Relaxed crystal structures

ZnAl2SiP4 (I-4), relaxed in r2SCAN:
{"group": "I-4", "cell": {"a": 5.398, "c": 10.812}, "sites": [["Al", "2a", 0, 0, 0], ["Si", "2b", 0, 0, 0.5], ["Al", "2c", 0, 0.5, 0.25], ["Zn", "2d", 0, 0.5, 0.75], ["P", "8g", 0.2594, 0.2598, 0.1226]]}

ZnAl2SiP4 (Pc), relaxed in r2SCAN:
{"group": "Pn", "cell": {"a": 7.606, "b": 6.605, "c": 6.281, "beta": 89.97}, "sites": [["Zn", "2a", 0.125, 0.8313, 0], ["Al", "2a", 0.6277, 0.828, -0.0026], ["Al", "2a", 0.3767, 0.3422, -0.0036], ["Si", "2a", 0.8762, 0.3324, -0.0031], ["P", "2a", 0.1348, 0.8319, 0.3776], ["P", "2a", 0.6183, 0.8284, 0.3758], ["P", "2a", 0.3768, 0.348, 0.375], ["P", "2a", 0.8759, 0.3268, 0.3569]]}

MgZnSi2P4 (Pc), relaxed in r2SCAN:
{"group": "Pn", "cell": {"a": 7.774, "b": 6.529, "c": 6.283, "beta": 90.1}, "sites": [["Zn", "2a", 0.125, 0.8386, 0], ["Si", "2a", 0.6288, 0.825, -0.0017], ["Mg", "2a", 0.3799, 0.3374, -0.003], ["Si", "2a", 0.8766, 0.3188, -0.0018], ["P", "2a", 0.1452, 0.8509, 0.3781], ["P", "2a", 0.6108, 0.8255, 0.3585], ["P", "2a", 0.3681, 0.3485, 0.3983], ["P", "2a", 0.8854, 0.3017, 0.3582]]}

CaZnSi2P4 (Pc), relaxed in r2SCAN:
{"group": "Pn", "cell": {"a": 8.449, "b": 6.491, "c": 6.223, "beta": 90.32}, "sites": [["Zn", "2a", 0.125, 0.8452, 0], ["Si", "2a", 0.6327, 0.8244, -0.0065], ["Ca", "2a", 0.3845, 0.3336, -0.0446], ["Si", "2a", 0.8806, 0.3108, -0.0053], ["P", "2a", 0.1681, 0.8535, 0.3754], ["P", "2a", 0.5953, 0.825, 0.3509], ["P", "2a", 0.3662, 0.3482, 0.4183], ["P", "2a", 0.892, 0.244, 0.3481]]}

MgZnSi2P4 (P2221), relaxed in r2SCAN:
{"group": "P222_1", "cell": {"a": 10.418, "b": 5.526, "c": 5.522}, "sites": [["Zn", "2a", 0.8776, 0, 0], ["Mg", "2b", 0.6274, 0.5, 0], ["Si", "2a", 0.3722, 0, 0], ["Si", "2b", 0.1224, 0.5, 0], ["P", "2c", 0, 0.2719, 0.25], ["P", "2d", 0.5, 0.2122, 0.25], ["P", "4e", 0.7563, 0.2437, 0.7203]]}

MgZnSi2P4 (C2), relaxed in r2SCAN:
{"group": "C2", "cell": {"a": 11.8, "b": 5.523, "c": 11.793, "beta": 124.24}, "sites": [["Zn", "4c", 0.0618, 0, 0.1854], ["Mg", "4c", 0.5633, -0.0029, 0.6899], ["Si", "4c", 0.3096, 0.4963, 0.4358], ["Si", "4c", 0.8154, 0.5007, 0.9394], ["P", "2a", 0, 0.2678, 0], ["P", "2b", 0, 0.7887, 0.5], ["P", "4c", 0.2409, 0.7185, 0.2468], ["P", "4c", 0.1422, 0.2341, 0.3873], ["P", "4c", 0.6379, 0.2635, 0.8927]]}
